Relaxed structures from a DFT study of the etch step (*N)2(*NH)SiCl + H2O(g) → (*N)2(*NH)Si(OH) + HCl(g) (H2O replacing Cl) on β-Si3N4(0001) with 6.0 Cl and 6.0 NH per nm²

They can include metastable forms, forms that only their symmetry keeps from distorting, and reference structures, such as a clean host or a free molecule. Many lattices were held, and may come from another functional. Learned potentials proposed many of the starting structures, and made any amorphous part.

A slab (8 Cl, 28 H, 60 N, 1 O and 45 Si atoms), relaxed in r2SCAN+rVV10 with the first 60 atoms held:
142
Lattice="13.1581 0 0 -6.5791 11.3953 0 0 0 25" pbc="T T F"
H 10.907 0.976 6
H 6.859 1.361 6
H 1.971 1.461 6
H 4.328 4.775 6
H 0.28 5.159 6
H 8.55 5.26 6
H -2.251 8.573 6
H 6.859 8.958 6
H 1.971 9.058 6
H 4.546 1.866 6.36
H -0.657 2.727 6.36
H 9.269 3.005 6.359
H -2.033 5.664 6.36
H 5.922 6.525 6.36
H 2.689 6.803 6.359
H 4.546 9.463 6.36
H -0.657 10.323 6.36
H -3.89 10.602 6.359
N 8.772 0 7.197
Si 10.487 0.212 7.197
Si 7.731 1.379 7.197
Si 1.52 2.207 7.197
N -0.203 2.392 7.197
N 4.609 2.426 7.197
N 8.752 2.779 7.197
N 2.193 3.798 7.197
Si 3.908 4.011 7.197
Si 1.152 5.177 7.197
Si 8.099 6.006 7.197
N -1.97 6.225 7.197
N 6.376 6.191 7.197
N 2.173 6.577 7.197
N -4.386 7.597 7.197
Si -2.672 7.809 7.197
Si 7.731 8.975 7.197
Si 1.52 9.804 7.197
N -0.203 9.989 7.197
N 4.609 10.023 7.197
N -4.406 10.375 7.197
N 4.386 0 8.649
N 10.985 1.02 8.649
N 1.97 1.372 8.649
N 6.783 1.406 8.649
Si 5.059 1.591 8.649
Si -1.152 2.42 8.649
Si 9.251 3.586 8.649
N -2.193 3.799 8.649
N 4.406 4.818 8.649
N 0.203 5.205 8.649
N 8.549 5.171 8.649
Si -1.52 5.389 8.649
Si 5.427 6.218 8.649
Si 2.672 7.384 8.649
N 4.386 7.597 8.649
N -2.173 8.617 8.649
N 1.97 8.969 8.649
N 6.782 9.003 8.649
Si 5.059 9.188 8.649
Si -1.152 10.017 8.649
Si -3.908 11.183 8.649
N 8.773 -0.001 10.105
Si 10.489 0.206 10.097
Si 7.737 1.383 10.097
Si 1.512 2.21 10.095
N -0.215 2.39 10.095
N 4.621 2.422 10.095
N 8.755 2.79 10.098
N 2.193 3.801 10.107
Si 3.909 4.004 10.098
Si 1.156 5.183 10.098
Si 8.092 6.008 10.097
N -1.958 6.219 10.098
N 6.364 6.184 10.098
N 2.175 6.589 10.098
N -4.386 7.596 10.104
Si -2.67 7.803 10.098
Si 7.736 8.979 10.098
Si 1.512 9.805 10.098
N -0.214 9.985 10.097
N 4.619 10.016 10.098
N -4.401 10.383 10.099
N 10.967 1.029 11.548
N 1.99 1.389 11.534
N 6.786 1.387 11.548
N 8.565 5.185 11.55
N 6.785 8.977 11.549
N 4.386 0.002 11.64
Si 5.07 1.587 11.551
Si -1.155 2.414 11.558
Si 9.25 3.598 11.557
N -2.192 3.799 11.649
N 4.388 4.823 11.552
N 0.208 5.185 11.553
Si -1.509 5.387 11.559
Si 5.419 6.211 11.558
Si 2.669 7.394 11.558
N 4.385 7.596 11.648
N -2.195 8.628 11.55
N 1.983 8.98 11.551
Si 5.071 9.184 11.556
Si -1.162 10.013 11.555
Si -3.912 11.198 11.558
N -0.131 2.385 12.915
N 4.588 2.479 12.919
N 8.718 2.729 12.921
N 6.438 6.188 12.922
N -2.001 6.284 12.92
N 2.144 6.517 12.922
N -0.144 9.991 12.921
N 4.582 10.079 12.92
N -4.459 10.353 12.933
Si 10.465 0.221 12.987
Si 7.735 1.357 12.989
Si 1.552 2.198 12.99
Si 3.886 4.012 12.99
Si 1.161 5.145 12.992
Si 8.118 6.031 12.987
Si -2.694 7.824 12.994
Si 7.737 8.968 12.993
Si 1.534 9.821 12.99
N 8.772 0.001 13.061
N 2.194 3.788 13.093
N -4.387 7.609 13.057
H 4.544 1.923 13.764
H -0.592 2.641 13.78
H 9.168 2.999 13.788
H -1.999 5.757 13.786
H 5.984 6.466 13.784
H 2.601 6.784 13.786
H 4.581 9.551 13.785
H -0.605 10.245 13.786
H -4.18 10.774 13.813
O 2.056 1.356 14.312
Cl 10.965 1.103 14.791
Cl 6.724 1.354 14.794
Cl 4.4 4.884 14.8
Cl 0.141 5.149 14.797
Cl 8.632 5.159 14.791
Cl -2.188 8.694 14.796
Cl 2.045 8.944 14.791
Cl 6.722 8.952 14.796
H 2.183 1.896 15.098

A slab (8 Cl, 28 H, 60 N, 1 O and 45 Si atoms), relaxed in r2SCAN+rVV10 with the first 60 atoms held:
142
Lattice="13.1581 0 0 -6.5791 11.3953 0 0 0 25" pbc="T T F"
H 10.907 0.976 6
H 6.859 1.361 6
H 1.971 1.461 6
H 4.328 4.775 6
H 0.28 5.159 6
H 8.55 5.26 6
H -2.251 8.573 6
H 6.859 8.958 6
H 1.971 9.058 6
H 4.546 1.866 6.36
H -0.657 2.727 6.36
H 9.269 3.005 6.359
H -2.033 5.664 6.36
H 5.922 6.525 6.36
H 2.689 6.803 6.359
H 4.546 9.463 6.36
H -0.657 10.323 6.36
H -3.89 10.602 6.359
N 8.772 0 7.197
Si 10.487 0.212 7.197
Si 7.731 1.379 7.197
Si 1.52 2.207 7.197
N -0.203 2.392 7.197
N 4.609 2.426 7.197
N 8.752 2.779 7.197
N 2.193 3.798 7.197
Si 3.908 4.011 7.197
Si 1.152 5.177 7.197
Si 8.099 6.006 7.197
N -1.97 6.225 7.197
N 6.376 6.191 7.197
N 2.173 6.577 7.197
N -4.386 7.597 7.197
Si -2.672 7.809 7.197
Si 7.731 8.975 7.197
Si 1.52 9.804 7.197
N -0.203 9.989 7.197
N 4.609 10.023 7.197
N -4.406 10.375 7.197
N 4.386 0 8.649
N 10.985 1.02 8.649
N 1.97 1.372 8.649
N 6.783 1.406 8.649
Si 5.059 1.591 8.649
Si -1.152 2.42 8.649
Si 9.251 3.586 8.649
N -2.193 3.799 8.649
N 4.406 4.818 8.649
N 0.203 5.205 8.649
N 8.549 5.171 8.649
Si -1.52 5.389 8.649
Si 5.427 6.218 8.649
Si 2.672 7.384 8.649
N 4.386 7.597 8.649
N -2.173 8.617 8.649
N 1.97 8.969 8.649
N 6.782 9.003 8.649
Si 5.059 9.188 8.649
Si -1.152 10.017 8.649
Si -3.908 11.183 8.649
N 8.772 -0.001 10.105
Si 10.488 0.205 10.097
Si 7.735 1.384 10.098
Si 1.51 2.211 10.093
N -0.216 2.392 10.093
N 4.62 2.417 10.097
N 8.754 2.79 10.097
N 2.195 3.799 10.104
Si 3.911 4.001 10.1
Si 1.159 5.181 10.098
Si 8.092 6.008 10.098
N -1.959 6.218 10.098
N 6.365 6.189 10.099
N 2.177 6.588 10.097
N -4.386 7.597 10.107
Si -2.669 7.802 10.097
Si 7.739 8.984 10.097
Si 1.513 9.805 10.098
N -0.214 9.984 10.097
N 4.619 10.015 10.098
N -4.399 10.385 10.097
N 10.968 1.026 11.548
N 1.974 1.383 11.529
N 6.785 1.389 11.55
Si 5.068 1.586 11.56
Si -1.156 2.412 11.556
Si 9.25 3.597 11.556
N -2.192 3.797 11.644
N 4.397 4.814 11.557
N 0.211 5.182 11.551
N 8.566 5.185 11.55
Si -1.504 5.38 11.555
Si 5.419 6.208 11.559
Si 2.67 7.391 11.558
N 4.388 7.596 11.647
N -2.188 8.622 11.551
N 1.983 8.977 11.55
N 6.791 9.006 11.556
Si 5.07 9.185 11.558
Si -1.158 10.01 11.555
Si -3.913 11.206 11.553
N -2.195 11.392 11.651
N -0.138 2.383 12.915
N 4.572 2.465 12.929
N 8.721 2.727 12.921
N 6.443 6.202 12.92
N -1.996 6.271 12.922
N 2.148 6.511 12.919
N -0.141 9.99 12.92
N 4.579 10.078 12.923
N -4.434 10.345 12.945
Si 10.464 0.221 12.988
Si 7.733 1.358 12.993
Si 1.545 2.196 13
Si 3.884 4.006 12.998
Si 1.165 5.137 12.993
Si 8.12 6.027 12.99
Si -2.682 7.807 12.988
Si 7.744 8.959 12.992
Si 1.538 9.82 12.99
N 8.772 0.001 13.06
N 2.196 3.78 13.083
N -4.377 7.605 13.063
H -3.777 10.433 13.715
H 4.449 1.9 13.762
H -0.588 2.675 13.775
H 9.173 2.995 13.786
H -1.984 5.745 13.787
H 5.979 6.438 13.789
H 2.613 6.769 13.781
H 4.553 9.542 13.782
H -0.59 10.284 13.779
O 2.031 1.424 14.354
H 1.587 0.581 14.503
Cl 10.968 1.098 14.793
Cl 6.723 1.353 14.791
Cl 4.401 4.9 14.791
Cl 0.142 5.146 14.792
Cl 8.627 5.154 14.793
Cl -2.184 8.699 14.789
Cl 2.049 8.941 14.788
Cl 6.729 8.958 14.797
